Relaxed point defects in Ba3Zn5In2O11 (F-43m)

Each is one defect in a periodic cell, named by the atoms that it adds and removes. Nearby atoms may have rearranged, and its site needn't be the most stable one. Unless it was free, the lattice is the bulk crystal's, which may come from another functional.

One interstitial Zn atom (Ba12In8O44Zn21, charge +2), loosely relaxed in r2SCAN:
85
Lattice="-6.6784 -6.6784 0 6.6784 -6.6784 0 0 0 13.3569" pbc="T T T"
O 0.003 -6.68 0.037
Ba 0.03 -10.614 0.068
O -2.177 -8.855 0.074
Ba 3.94 -6.719 0.061
Ba -3.932 -6.645 0.069
O 2.181 -4.505 0.076
Ba -0.034 -2.742 0.072
Zn 1.118 -7.798 1.122
Zn -1.113 -5.565 1.123
Zn -3.339 -3.342 1.108
O -4.57 -4.57 2.101
O -2.11 -2.111 2.102
In -2.185 -8.864 2.238
O -0.024 -8.893 2.228
O -2.212 -6.704 2.228
O 2.215 -6.656 2.227
O 0.027 -4.466 2.229
In 2.188 -4.495 2.242
O 4.422 -4.421 2.212
O 2.258 -2.259 2.216
Ba 0 -13.353 2.75
Zn 1.11 -10.018 3.337
Zn 3.341 -7.786 3.338
Zn -3.338 -5.571 3.336
Zn -1.108 -3.341 3.337
Ba 0.002 -6.679 3.914
O -0.025 -11.143 4.443
O -4.468 -6.706 4.438
O 4.469 -6.652 4.442
In 4.491 -4.491 4.422
O 0.027 -2.212 4.439
In 2.188 -2.189 4.427
O -2.255 -8.935 4.451
O 2.256 -4.424 4.453
O 2.11 -8.788 4.572
O -2.11 -4.571 4.572
Zn -5.559 -5.561 5.545
Zn -1.113 -1.116 5.547
Zn -3.337 -3.338 5.564
O -2.175 -11.179 6.589
Ba 0.04 -9.43 6.603
O -6.676 -6.677 6.629
Ba -2.752 -6.65 6.592
Ba 2.752 -6.714 6.597
Ba -0.033 -3.922 6.597
O 2.176 -2.179 6.59
O 0.002 -6.675 6.7
O -4.456 -4.461 6.693
O -2.217 -2.218 6.694
Zn -3.338 -10.017 7.467
Zn -1.09 -12.262 7.743
Zn -5.583 -7.77 7.742
O 0.064 -11.178 8.838
O 4.5 -6.739 8.833
O -4.494 -6.618 8.835
In -4.453 -4.455 8.845
In -2.224 -2.223 8.846
O -0.06 -2.179 8.835
O -2.192 -8.872 8.87
O 2.236 -8.915 8.944
O 2.185 -4.494 8.862
O -2.232 -4.443 8.943
Ba 0.002 -6.68 9.425
Zn -0.802 -10.019 10.015
Zn -3.339 -7.484 10.017
Zn 3.341 -5.882 10.016
Zn 3.338 -3.352 10.01
Zn 0.802 -3.339 10.014
Ba 6.678 -6.677 10.618
O -4.443 -4.448 11.081
O -2.234 -2.236 11.08
O 0.065 -8.863 11.193
In 2.228 -8.908 11.182
O 2.178 -6.745 11.189
O -2.178 -6.615 11.191
In -2.226 -4.451 11.183
O -0.062 -4.497 11.194
O 4.489 -4.495 11.158
O 2.191 -2.196 11.156
Zn -1.09 -7.773 12.279
Zn 1.095 -5.587 12.28
Zn 3.338 -3.338 12.55
O 2.219 -8.902 13.334
O -6.674 -6.679 13.337
O -2.216 -4.461 13.335

One interstitial Zn atom (Ba12In8O44Zn21, charge +1, atomic moments summing to 0.6 μB), loosely relaxed in r2SCAN:
85
Lattice="-6.6784 -6.6784 0 6.6784 -6.6784 0 0 0 13.3569" pbc="T T T"
O 0.003 -6.682 0.021
Ba 0.02 -10.609 0.056
O -2.177 -8.855 0.083
Ba -3.93 -6.657 0.055
Ba 3.93 -6.701 0.051
O 2.178 -4.503 0.085
Ba -0.018 -2.751 0.057
Zn 1.115 -7.792 1.116
Zn -1.107 -5.57 1.115
Zn -3.337 -3.343 1.109
O -4.571 -4.573 2.101
O -2.106 -2.107 2.1
O -2.251 -11.105 2.224
In -2.189 -8.868 2.234
O -0.023 -8.89 2.23
O -2.209 -6.704 2.228
O 2.212 -6.656 2.229
O 0.025 -4.469 2.23
In 2.19 -4.491 2.236
O 2.252 -2.253 2.226
Ba 0.002 -13.353 2.745
Zn 1.11 -10.018 3.337
Zn 3.341 -7.787 3.337
Zn -3.338 -5.574 3.336
Zn -1.108 -3.341 3.336
Ba 0 -6.677 3.918
O -0.025 -11.145 4.443
O -2.25 -8.929 4.442
O -4.469 -6.705 4.441
O 4.47 -6.653 4.441
In 4.488 -4.487 4.431
O 2.25 -4.429 4.443
O 0.025 -2.211 4.44
In 2.191 -2.192 4.434
O 2.105 -8.782 4.573
O -2.108 -4.573 4.571
Zn 3.339 -10.016 5.56
Zn -5.564 -5.565 5.553
Zn -1.11 -1.111 5.553
O -2.177 -11.178 6.583
Ba 0.02 -9.426 6.62
O -6.675 -6.68 6.644
Ba -2.74 -6.661 6.613
Ba 2.748 -6.696 6.616
Ba -0.019 -3.935 6.615
O 2.179 -2.181 6.585
O 0.004 -6.683 6.674
O -4.457 -4.459 6.688
O -2.219 -2.219 6.687
Zn 3.341 -3.341 7.504
Zn -1.098 -12.256 7.755
Zn -5.574 -7.779 7.759
O 0.07 -11.173 8.835
O -2.155 -8.838 8.834
O 4.495 -6.747 8.833
O -4.488 -6.611 8.836
In -4.458 -4.46 8.848
O 2.157 -4.525 8.833
In -2.219 -2.218 8.848
O -0.066 -2.186 8.835
O 2.241 -8.92 8.934
O -2.24 -4.436 8.934
Ba 0 -6.678 9.414
Zn -0.832 -10.023 10.014
Zn -3.339 -7.517 10.015
Zn 3.343 -5.852 10.015
Zn 0.835 -3.339 10.014
Zn 3.341 -3.346 10.016
Ba 0 -13.355 10.602
O -4.439 -4.442 11.091
O -2.237 -2.239 11.091
O 0.071 -8.868 11.188
In 2.223 -8.904 11.178
O 2.186 -6.752 11.188
O -2.184 -6.609 11.187
In -2.221 -4.456 11.178
O -0.068 -4.492 11.19
O 4.522 -4.526 11.198
O 2.157 -2.158 11.198
Zn -1.099 -7.78 12.262
Zn 1.103 -5.58 12.264
Zn 3.338 -3.339 12.526
O 2.221 -8.901 13.339
O -2.216 -4.462 13.339
O -0.001 -0.004 13.344

One interstitial In atom (Ba12In9O44Zn20, charge +3), loosely relaxed in r2SCAN:
85
Lattice="-6.6784 -6.6784 0 6.6784 -6.6784 0 0 0 13.3569" pbc="T T T"
Ba 3.937 -6.706 0.004
O 0.011 -6.648 0.043
O 2.191 -4.5 0.039
O -2.17 -8.909 0.071
Ba -3.889 -6.777 0.065
O 0.068 -0.536 0.56
Zn -3.308 -3.359 1.047
Zn 1.137 -7.766 1.128
Zn -1.078 -5.477 1.104
O -0.013 -4.184 2.148
In 0.177 -2.037 2.108
O 2.187 -11.124 2.222
O 0.044 -8.927 2.218
In -2.104 -8.831 2.233
O -2.147 -6.656 2.231
O 2.243 -6.622 2.23
In 2.248 -4.485 2.196
O -2.091 -2.166 2.211
O -2.256 -11.002 2.341
O -4.415 -8.894 2.257
Ba -0.147 -12.472 2.819
Zn 3.42 -7.638 3.398
Zn -3.379 -5.666 3.365
Zn 1.252 -9.827 3.467
Zn -1.434 -3.519 3.537
Ba 0.027 -6.687 4.011
O -0.039 -2.147 4.228
O -2.295 -8.785 4.428
O -4.653 -6.652 4.415
O 2.195 -4.318 4.405
In -4.479 -8.776 4.539
O 4.526 -6.472 4.475
In -2.283 -10.974 4.623
O -0.016 -10.805 4.666
O 2.26 -8.662 4.651
O -2.174 -4.726 4.74
Zn 5.603 -7.717 5.489
Zn 1.072 -12.144 5.62
Zn 3.342 -9.979 5.715
O -2.208 -11.112 6.71
O -6.664 -6.673 6.663
Ba 2.792 -6.681 6.748
O 0.024 -6.647 6.676
Ba 0.048 -3.963 6.704
O -2.077 -2.207 6.678
O 2.197 -2.209 6.662
O 2.204 -11.111 6.755
Ba 0.008 -9.351 6.841
Ba -2.753 -6.63 6.757
Zn -1.087 -12.245 7.785
Zn -3.333 -9.987 7.805
Zn 1.081 -1.114 7.796
O 2.211 -4.667 8.747
O -2.1 -8.811 8.833
O 0.018 -11.16 8.945
In 2.173 -11.15 8.891
O 2.28 -8.922 8.92
O 4.568 -6.753 8.929
O -4.506 -6.66 8.932
O -2.293 -4.474 8.88
O 0.008 -2.253 8.938
In -2.159 -2.247 8.859
Ba 0.042 -6.803 9.392
Zn 1.175 -3.483 9.89
Zn -3.383 -7.846 10.015
Zn 3.426 -5.624 10.033
Zn -1.106 -10.027 10.075
Ba -6.63 -6.632 10.552
O -0.021 -4.712 10.929
O 2.177 -11.132 11.133
In 2.257 -8.895 11.135
In -2.295 -4.645 11.057
O -2.219 -2.38 11.074
O 0.059 -8.889 11.186
O 2.323 -6.753 11.172
O -2.288 -6.745 11.178
O 2.122 -2.266 11.201
O -2.033 -11.304 11.333
Zn 1.151 -5.65 12.207
Zn -1.093 -7.756 12.27
Zn 3.371 -3.384 12.311
Ba -0.133 -2.878 12.615
Ba 0.092 -10.511 13.225
O 2.262 -8.856 13.331
O -2.237 -4.507 13.258

One interstitial In atom (Ba12In9O44Zn20, charge +1), loosely relaxed in r2SCAN:
85
Lattice="-6.6784 -6.6784 0 6.6784 -6.6784 0 0 0 13.3569" pbc="T T T"
Ba -0.008 -10.646 0.053
O -2.183 -8.911 0.067
O 0.03 -6.677 0.054
O 2.225 -4.512 0.093
Zn 3.294 -10.043 1.065
Zn 1.222 -7.753 1.129
Zn -1.104 -5.535 1.111
O 0.001 -8.872 2.212
In -2.182 -8.781 2.242
O -2.231 -6.639 2.227
In 4.386 -6.41 2.209
O -4.574 -4.585 2.155
O -0.011 -4.404 2.228
O -4.401 -8.873 2.297
In 2.093 -4.38 2.279
O 4.262 -9.061 2.438
O 2.175 -6.652 2.439
O -2.409 -10.92 2.454
Ba -5.963 -6.832 2.584
Zn 0.963 -10.105 3.362
Zn -3.237 -5.45 3.415
Zn -1.061 -3.324 3.459
Zn 3.056 -8.111 3.619
Ba -0.065 -6.686 4.007
O -0.092 -11.333 4.414
O 4.264 -6.67 4.449
O 0.111 -2.129 4.448
O -2.16 -8.87 4.514
O 2.217 -4.366 4.524
In -2.218 -11.092 4.62
In -4.387 -8.862 4.581
O -4.278 -6.682 4.574
O -2.024 -4.582 4.715
O 1.873 -8.964 4.808
Zn 5.558 -7.725 5.459
Zn -5.564 -5.616 5.569
Zn -3.32 -3.396 5.711
O -4.414 -8.874 6.702
O 4.481 -8.836 6.679
Ba -2.675 -6.674 6.733
O 0.036 -6.687 6.715
O -4.468 -4.542 6.739
O 4.474 -4.497 6.731
Ba 0.037 -3.912 6.68
O -0.024 -0.027 6.674
Ba 0.032 -9.454 6.761
Ba 2.72 -6.686 6.756
Zn -3.314 -10.007 7.812
Zn -5.549 -7.768 7.775
Zn 5.59 -5.616 7.84
O 2.064 -4.545 8.733
O -2.054 -8.814 8.798
In -2.173 -2.197 8.85
O 0.076 -11.181 8.916
O 2.262 -8.97 8.887
O -4.387 -6.685 8.893
In -4.418 -4.51 8.862
O -2.194 -4.434 8.905
O -0.009 -2.191 8.896
O 4.477 -6.718 8.967
Ba -0.046 -6.668 9.411
Zn 3.255 -5.539 9.916
Zn -1.096 -10.077 10.018
Zn -3.267 -7.829 10.022
Zn 1.097 -3.333 10.014
Ba -6.468 -6.659 10.531
O 2.083 -6.739 10.987
In 2.122 -8.971 11.082
O -2.143 -6.671 11.142
O -4.393 -4.498 11.087
In -2.161 -4.487 11.129
O -2.286 -2.3 11.052
O 0.002 -8.981 11.187
O -4.503 -8.833 11.232
O 4.486 -4.575 11.192
O 0.004 -4.451 11.174
Zn -1.048 -7.81 12.294
Zn 1.145 -5.603 12.261
Zn 3.348 -3.373 12.327
Ba 4.15 -6.878 12.545
O -6.449 -6.731 13.149
Ba -3.82 -6.658 13.213
O 2.234 -8.871 13.269
O -2.179 -4.42 13.303
Ba 0.055 -2.762 13.298

One interstitial In atom (Ba12In9O44Zn20, charge +2, atomic moments summing to 0.8 μB), loosely relaxed in r2SCAN:
85
Lattice="-6.6784 -6.6784 0 6.6784 -6.6784 0 0 0 13.3569" pbc="T T T"
Ba 0.009 -10.63 0.005
O -2.186 -8.911 0.061
O 0.024 -6.675 0.057
O 2.244 -4.542 0.084
Zn 3.305 -10.018 1.053
Zn 1.196 -7.768 1.118
Zn -1.108 -5.533 1.111
O -0.001 -8.882 2.213
In -2.169 -8.79 2.215
O -2.231 -6.646 2.219
O -4.511 -4.531 2.182
O -0.007 -4.396 2.221
In 2.099 -4.385 2.242
O -4.364 -8.895 2.296
O 4.353 -8.847 2.332
In 4.393 -6.482 2.326
O 2.246 -6.695 2.393
O 4.328 -4.352 2.371
Ba -5.937 -6.815 2.589
Zn 0.927 -10.136 3.357
Zn -3.209 -5.459 3.421
Zn -1.038 -3.276 3.419
Zn 3.023 -8.209 3.648
Ba -0.062 -6.689 4.004
O -0.104 -11.414 4.362
O 0.126 -2.095 4.42
O -2.148 -8.916 4.452
O 4.25 -6.723 4.452
O 2.255 -4.383 4.463
In -2.205 -11.097 4.62
In -4.371 -8.872 4.579
O -4.251 -6.686 4.575
O -2.027 -4.497 4.662
O 1.839 -9.009 4.814
Zn 5.574 -7.742 5.49
Zn -5.556 -5.622 5.568
Zn -3.325 -3.405 5.755
O -4.414 -8.882 6.69
O 4.479 -8.835 6.687
O 0.022 -6.67 6.697
O 4.479 -4.499 6.717
Ba 0.034 -3.904 6.685
O -0.014 -0.026 6.678
Ba 0.035 -9.444 6.791
Ba -2.686 -6.671 6.77
Ba 2.708 -6.691 6.789
O -4.478 -4.553 6.752
Zn -3.313 -10.013 7.811
Zn -5.546 -7.777 7.784
Zn 5.591 -5.617 7.837
O 2.07 -4.544 8.74
O -2.068 -8.813 8.802
O 0.065 -11.185 8.928
O 2.254 -8.968 8.883
O -4.408 -6.685 8.912
In -4.43 -4.513 8.885
O -2.206 -4.43 8.914
In -2.179 -2.198 8.864
O -0.014 -2.197 8.895
O 4.471 -6.715 8.959
Ba -0.056 -6.653 9.419
Zn 3.266 -5.535 9.931
Zn -1.103 -10.07 10.025
Zn -3.28 -7.823 10.031
Zn 1.099 -3.331 10.014
Ba -6.516 -6.676 10.547
O 2.092 -6.73 10.995
In 2.126 -8.951 11.076
O 4.396 -8.938 11.076
O -2.158 -6.656 11.149
O -4.402 -4.48 11.111
In -2.171 -4.463 11.133
O 0.003 -8.959 11.175
O 4.5 -4.584 11.21
O -0.006 -4.447 11.17
O -4.519 -8.825 11.255
Zn -1.058 -7.799 12.283
Zn 1.124 -5.602 12.253
Zn 3.348 -3.374 12.318
Ba 4.059 -6.851 12.641
O -6.555 -6.715 13.243
Ba -3.832 -6.641 13.19
O 2.235 -8.86 13.272
O -2.175 -4.402 13.315
Ba 0.061 -2.767 13.271

O in place of one Ba atom (Ba11In8O45Zn20, charge -2), relaxed in r2SCAN:
84
Lattice="-6.6784 -6.6784 0 6.6784 -6.6784 0 0 0 13.3569" pbc="T T T"
O -2.059 -9.097 0.045
Ba 3.775 -6.679 0
O 2.204 -4.473 0.027
Zn 1.042 -7.809 1.103
Zn -1.264 -5.59 1.053
Zn -3.298 -3.335 1.09
In -2.247 -8.868 2.149
O 2.208 -11.119 2.246
O -0.042 -8.922 2.23
O 2.174 -6.684 2.227
O 0.016 -4.5 2.183
In 2.18 -4.508 2.238
O -2.088 -2.1 2.153
O -2.103 -6.736 2.339
O 4.376 -4.436 2.279
O 2.233 -2.32 2.343
Ba -6.41 -6.733 2.645
Zn 3.372 -7.76 3.339
Zn -3.282 -5.574 3.33
Zn -1.05 -3.34 3.323
Zn 1.113 -9.964 3.392
Ba 0.007 -6.682 3.921
O 0.009 -11.176 4.448
In -2.159 -11.185 4.45
O -2.213 -8.965 4.454
In -4.419 -8.931 4.524
O -4.383 -6.729 4.492
O 4.496 -6.655 4.47
O 2.246 -4.492 4.496
O 0.084 -2.217 4.467
O 2.127 -8.74 4.625
O -2.057 -4.549 4.602
Zn -1.061 -1.1 5.544
Zn -5.527 -5.581 5.55
Zn -3.294 -3.313 5.574
O -2.162 -11.162 6.639
Ba 0.008 -9.426 6.671
O -4.435 -8.91 6.675
O -6.63 -6.681 6.676
Ba -2.711 -6.681 6.677
O -0.01 -6.68 6.674
Ba 2.765 -6.68 6.674
O -4.436 -4.45 6.676
Ba 0.012 -3.934 6.678
O -2.162 -2.199 6.71
Zn -1.063 -12.26 7.805
Zn -3.294 -10.048 7.779
Zn -5.526 -7.779 7.801
O -2.057 -8.813 8.75
O 2.127 -4.622 8.725
In -4.42 -4.43 8.828
O 0.083 -11.143 8.883
O 2.247 -8.869 8.853
O 4.495 -6.707 8.879
O -4.383 -6.631 8.859
O -2.214 -4.397 8.895
In -2.159 -2.177 8.898
O 0.009 -2.186 8.901
Ba 0.01 -6.681 9.429
Zn -1.05 -10.021 10.028
Zn -3.281 -7.785 10.022
Zn 3.372 -5.602 10.013
Zn 1.113 -3.397 9.958
Ba -6.414 -6.629 10.701
O 2.234 -11.041 11.008
O -2.099 -6.627 11.011
In 2.183 -8.853 11.112
O 4.38 -8.926 11.07
O 2.177 -6.678 11.125
O -0.041 -4.441 11.119
O 2.207 -2.241 11.103
O -2.089 -11.261 11.198
O 0.02 -8.863 11.168
In -2.246 -4.495 11.2
Zn 1.043 -5.554 12.249
Zn -3.299 -10.024 12.259
Zn -1.26 -7.774 12.296
O 2.205 -8.886 13.323
O -2.059 -4.265 13.304
Ba 0.163 -10.672 13.354
O -5.668 -6.682 13.352
O -0.045 -6.681 13.354
O 6.203 -6.681 13.352
Ba 0.16 -2.692 13.352

O in place of one Ba atom (Ba11In8O45Zn20, charge -4), loosely relaxed in r2SCAN:
84
Lattice="-6.6784 -6.6784 0 6.6784 -6.6784 0 0 0 13.3569" pbc="T T T"
Ba -0.355 -10.698 0.011
Ba 3.783 -6.907 0
O -0.049 -6.719 0.012
O 2.147 -4.463 0.029
O -2.317 -8.851 0.072
Ba -0.156 -2.771 0.059
O -5.007 -5.553 0.232
Zn -3.85 -4.102 0.661
Zn 1.045 -7.905 1.093
Zn -1.274 -5.638 1.09
O -0.107 -8.932 2.245
In -2.308 -8.809 2.209
O 2.166 -6.733 2.215
O -0.006 -4.543 2.224
In 2.165 -4.522 2.2
O 4.351 -4.377 2.225
O -1.825 -1.932 2.186
Ba -6.054 -6.682 2.288
O -2.078 -6.713 2.443
O 2.191 -2.311 2.369
O -4.18 -4.214 2.603
Zn 3.455 -7.819 3.267
Zn -1.05 -3.29 3.332
Zn 1.107 -9.893 3.418
Zn -3.157 -5.526 3.508
Ba 0.094 -6.652 3.956
O -0.005 -11.163 4.411
In 4.524 -4.54 4.414
O -2.245 -8.997 4.484
O -4.329 -6.762 4.52
O 4.412 -6.648 4.517
O 2.254 -4.514 4.455
O 0.099 -2.302 4.592
In 2.222 -2.283 4.569
O 2.113 -8.657 4.664
O -1.943 -4.53 4.749
Zn -5.558 -5.619 5.468
Zn -1.043 -1.06 5.488
Zn 3.391 -9.932 5.563
O -2.14 -11.203 6.633
O 2.224 -11.127 6.589
Ba -0.013 -9.457 6.642
Ba -2.697 -6.703 6.646
O 4.501 -8.81 6.718
O -6.622 -6.671 6.676
O -0.009 -6.71 6.688
Ba 2.764 -6.677 6.657
Ba -0.057 -3.919 6.742
O 2.223 -2.232 6.725
Zn 3.374 -3.428 7.728
Zn -1.042 -12.308 7.875
Zn -5.561 -7.741 7.876
O -2.003 -8.866 8.66
O 2.115 -4.616 8.747
In -4.408 -4.422 8.722
O 0.106 -11.122 8.849
O 2.206 -8.859 8.835
O 4.376 -6.679 8.84
O -4.285 -6.623 8.783
O -2.186 -4.368 8.806
In 4.508 -8.795 8.926
O -0.024 -2.213 8.882
Ba 0.057 -6.72 9.387
Zn -3.197 -7.868 9.862
Zn -1.055 -10.085 10.006
Zn 1.088 -3.376 9.954
Zn 3.355 -5.599 10.064
O 2.316 -11.03 10.858
O -2.133 -6.645 10.922
O -4.436 -8.884 11.023
O 4.31 -8.985 11.076
In 2.106 -8.912 11.117
O 2.142 -6.723 11.119
In -2.211 -4.511 11.093
O -0.028 -4.487 11.085
O -2.199 -11.152 11.22
O -0.067 -8.872 11.16
Ba -5.67 -6.532 11.317
Zn -1.308 -7.721 12.273
Zn 1.043 -5.583 12.263
Zn 3.253 -3.285 12.305
O -2.098 -4.411 13.237
O 2.069 -9.063 13.288
O 6.145 -6.945 13.273

O in place of one Ba atom (Ba11In8O45Zn20, charge -3, atomic moments summing to 0.9 μB), loosely relaxed in r2SCAN:
84
Lattice="-6.6784 -6.6784 0 6.6784 -6.6784 0 0 0 13.3569" pbc="T T T"
O -0.018 -6.726 0.018
O -5.048 -5.829 0.048
O 2.174 -4.44 0.025
Ba -0.116 -2.774 0.042
Ba -0.362 -10.664 0.064
O -2.277 -8.854 0.08
Zn -3.924 -4.231 0.601
Zn 1.058 -7.929 1.093
Zn -1.244 -5.645 1.085
O -1.804 -1.909 2.133
O -2.3 -11.036 2.232
In -2.31 -8.774 2.217
O 2.206 -6.732 2.161
O 0.015 -4.518 2.18
In 2.192 -4.517 2.189
O -0.104 -8.904 2.273
Ba -6.153 -6.734 2.445
O -2.067 -6.69 2.448
O 2.194 -2.312 2.38
O -4.42 -4.447 2.464
Zn 3.481 -7.795 3.249
Zn -1.036 -3.285 3.295
Zn 1.106 -9.916 3.407
Zn -3.204 -5.533 3.48
Ba 0.118 -6.637 3.936
In -2.152 -11.198 4.428
O 2.257 -4.534 4.441
O -0.003 -11.144 4.457
O -2.249 -8.983 4.497
O -4.344 -6.769 4.541
O 4.464 -6.638 4.484
O 2.165 -8.686 4.588
O 0.092 -2.283 4.563
In 2.224 -2.305 4.578
O -1.985 -4.494 4.671
Zn -5.547 -5.606 5.501
Zn -1.043 -1.065 5.507
Zn 3.401 -9.923 5.57
O -2.153 -11.198 6.649
O 2.235 -11.104 6.6
Ba -2.697 -6.726 6.632
Ba -0.017 -9.457 6.658
O 4.499 -8.798 6.735
O -6.626 -6.668 6.685
O 0.005 -6.704 6.666
Ba 2.776 -6.66 6.651
O 2.202 -2.267 6.729
Ba -0.077 -3.915 6.764
Zn 3.369 -3.427 7.767
Zn -1.043 -12.289 7.869
Zn -5.545 -7.749 7.852
O -2.019 -8.858 8.68
In -4.376 -4.405 8.719
O -4.282 -6.611 8.769
O 2.105 -4.609 8.786
O -2.162 -4.337 8.833
O 0.117 -11.151 8.898
O 2.222 -8.855 8.871
O 4.407 -6.662 8.886
O -0.019 -2.14 8.944
In 4.507 -8.78 8.956
Ba 0.108 -6.722 9.394
Zn -3.203 -7.821 9.899
Zn -1.063 -10.061 10.011
Zn 1.084 -3.353 9.98
Zn 3.354 -5.585 10.09
O -2.049 -6.64 10.892
O -4.354 -4.386 10.868
O -4.473 -8.82 11.046
Ba -5.946 -6.502 11.001
O 4.334 -8.967 11.137
In 2.106 -8.938 11.137
In -2.199 -4.526 11.104
O -0.017 -4.455 11.138
O -2.184 -11.146 11.243
O -0.05 -8.886 11.175
O 2.176 -6.739 11.166
Zn -3.423 -9.907 12.297
Zn -1.285 -7.714 12.274
Zn 1.069 -5.578 12.28
O 2.043 -9.159 13.31
O 6.22 -6.725 13.324
O -2.162 -4.454 13.254
Ba 3.797 -6.951 13.353

O in place of one Zn atom (Ba12In8O45Zn19, charge +2), loosely relaxed in r2SCAN:
84
Lattice="-6.6784 -6.6784 0 6.6784 -6.6784 0 0 0 13.3569" pbc="T T T"
Ba -0.013 -10.61 0.02
O -2.22 -8.892 0.024
Ba 3.92 -6.654 0.005
O 6.654 -6.658 0.031
O 2.195 -4.426 0.042
Zn 3.304 -10.022 1.066
Zn 1.089 -7.768 1.103
Zn -1.117 -5.574 1.107
O 2.098 -11.245 2.108
O 4.523 -8.797 2.136
In -2.213 -8.883 2.186
O -0.039 -8.883 2.201
O -2.239 -6.736 2.176
O 2.159 -6.608 2.213
O -0.011 -4.441 2.241
In 2.165 -4.444 2.226
O 4.386 -4.392 2.262
O 2.185 -2.224 2.34
Ba 6.57 -6.705 2.829
Zn 1.071 -10.018 3.311
Zn 3.307 -7.723 3.322
Zn -3.43 -5.69 3.281
Zn -1.304 -3.462 3.27
Ba -0.036 -6.7 3.943
O -2.191 -8.886 4.443
O 4.364 -6.519 4.353
In -2.195 -11.094 4.484
O -0.022 -11.122 4.47
In -4.365 -8.861 4.527
O 2.138 -8.804 4.541
O -4.551 -6.744 4.477
O -2.186 -4.697 4.515
O 2.187 -4.346 4.473
O -0.307 -2.356 4.704
Zn -3.395 -3.447 5.409
Zn 1.081 -12.237 5.583
O -1.124 -1.574 5.572
O -1.959 -2.387 6.424
Ba 2.889 -6.749 6.593
O 0.02 -13.257 6.744
O -2.218 -11.119 6.657
Ba 0.013 -9.388 6.674
O -4.454 -8.858 6.666
Ba -2.702 -6.652 6.711
O 0.08 -6.69 6.691
O -4.433 -4.44 6.687
Ba 0.196 -4.043 6.812
Zn -1.108 -12.2 7.807
Zn -3.312 -9.988 7.799
Zn -5.579 -7.736 7.772
O -2.095 -8.772 8.799
O 2.147 -4.532 8.816
O 0.06 -11.104 8.889
O 2.359 -8.906 8.887
O 4.493 -6.721 8.873
O -4.431 -6.616 8.878
In -4.43 -4.445 8.869
O -2.192 -4.376 8.889
O -0.005 -2.181 8.901
In -2.133 -2.19 9.018
Ba 0.043 -6.702 9.436
Zn -1.088 -10.001 10.022
Zn -3.325 -7.747 10.014
Zn 3.353 -5.597 10.014
Zn 1.12 -3.311 10.041
Ba 0.059 -13.291 10.627
O 0.054 -8.888 11.136
O 2.222 -6.706 11.143
O -2.186 -6.639 11.134
O -0.021 -4.454 11.129
O -4.403 -4.417 11.083
O -2.114 -11.23 11.225
In 2.218 -8.885 11.174
O -4.551 -8.763 11.238
In -2.191 -4.49 11.168
O -2.225 -2.242 11.181
Zn -1.102 -7.793 12.243
Zn 1.121 -5.543 12.244
Zn 3.333 -3.333 12.249
O 2.197 -8.876 13.332
O -0.003 -6.654 13.336
O -2.225 -4.47 13.335
Ba -0.031 -2.714 13.347
Ba -3.962 -6.683 13.35

O in place of one Zn atom (Ba12In8O45Zn19, charge -2), loosely relaxed in r2SCAN:
84
Lattice="-6.6784 -6.6784 0 6.6784 -6.6784 0 0 0 13.3569" pbc="T T T"
O -0.002 -6.655 0.005
Ba 3.911 -6.652 0.045
O 2.189 -4.458 0.047
Ba -0.084 -10.577 0.081
Ba 0.028 -2.732 0.064
Zn 3.451 -9.887 1.08
Zn 1.084 -7.838 1.127
Zn -1.144 -5.583 1.134
O -5.036 -5.06 1.597
O -0.166 -8.849 2.106
In -2.245 -8.878 2.18
O 4.63 -8.716 2.177
O -2.297 -6.694 2.194
O 2.209 -6.684 2.221
O 4.361 -4.451 2.225
O -0.001 -4.504 2.266
In 2.162 -4.511 2.253
O 2.215 -2.287 2.264
O -4.181 -4.213 2.458
Ba 6.601 -6.605 2.797
Zn 3.286 -7.809 3.429
Zn -1.074 -3.334 3.394
Zn -3.225 -5.599 3.481
Ba 0.027 -6.921 3.912
O -2.277 -8.891 4.437
O -0.121 -11.167 4.534
In -2.194 -11.137 4.485
In -4.483 -8.86 4.488
O -4.438 -6.7 4.509
O 4.432 -6.632 4.514
O 2.255 -4.408 4.466
O 0.038 -2.194 4.517
O -2.07 -4.516 4.687
O 2.14 -8.508 4.876
Zn 1.102 -12.191 5.525
Zn 3.29 -9.931 5.581
Zn 5.563 -7.746 5.602
Ba 0.039 -9.442 6.537
O 0.02 -13.324 6.703
O -4.473 -8.874 6.668
Ba -2.749 -6.652 6.711
O -0.044 -6.666 6.719
Ba 2.727 -6.624 6.682
O -4.443 -4.463 6.721
O 4.433 -4.435 6.681
Ba -0.028 -3.94 6.651
O -2.172 -2.208 6.752
Zn -1.109 -12.205 7.781
Zn -3.349 -9.991 7.793
Zn -5.575 -7.77 7.799
O -2.136 -8.773 8.823
O 2.098 -4.55 8.811
O 0.031 -11.112 8.902
In 2.195 -11.124 8.879
O 2.251 -8.897 8.948
In 4.473 -8.86 8.884
O 4.481 -6.682 8.911
O -4.479 -6.624 8.916
O -2.249 -4.415 8.933
O -0.036 -2.189 8.91
Ba -0.002 -6.691 9.419
Zn -1.094 -9.993 10.021
Zn -3.346 -7.748 10.028
Zn 3.326 -5.576 10.018
Zn 1.075 -3.327 10.017
Ba 6.648 -6.657 10.616
O 4.429 -8.913 11.103
O 2.207 -6.699 11.149
O -2.183 -6.624 11.114
O -4.416 -4.421 11.099
O -0.034 -4.448 11.145
O 0.028 -8.868 11.153
In 2.2 -8.88 11.171
In -2.195 -4.457 11.156
O 4.536 -4.539 11.232
O 2.088 -2.094 11.232
Zn 1.095 -5.557 12.248
Zn 3.298 -3.339 12.247
Zn -1.118 -7.766 12.266
O -2.297 -8.851 13.343
O 2.247 -8.862 13.319
Ba -3.967 -6.689 13.285
O 6.587 -6.73 13.287
O -2.179 -4.416 13.323
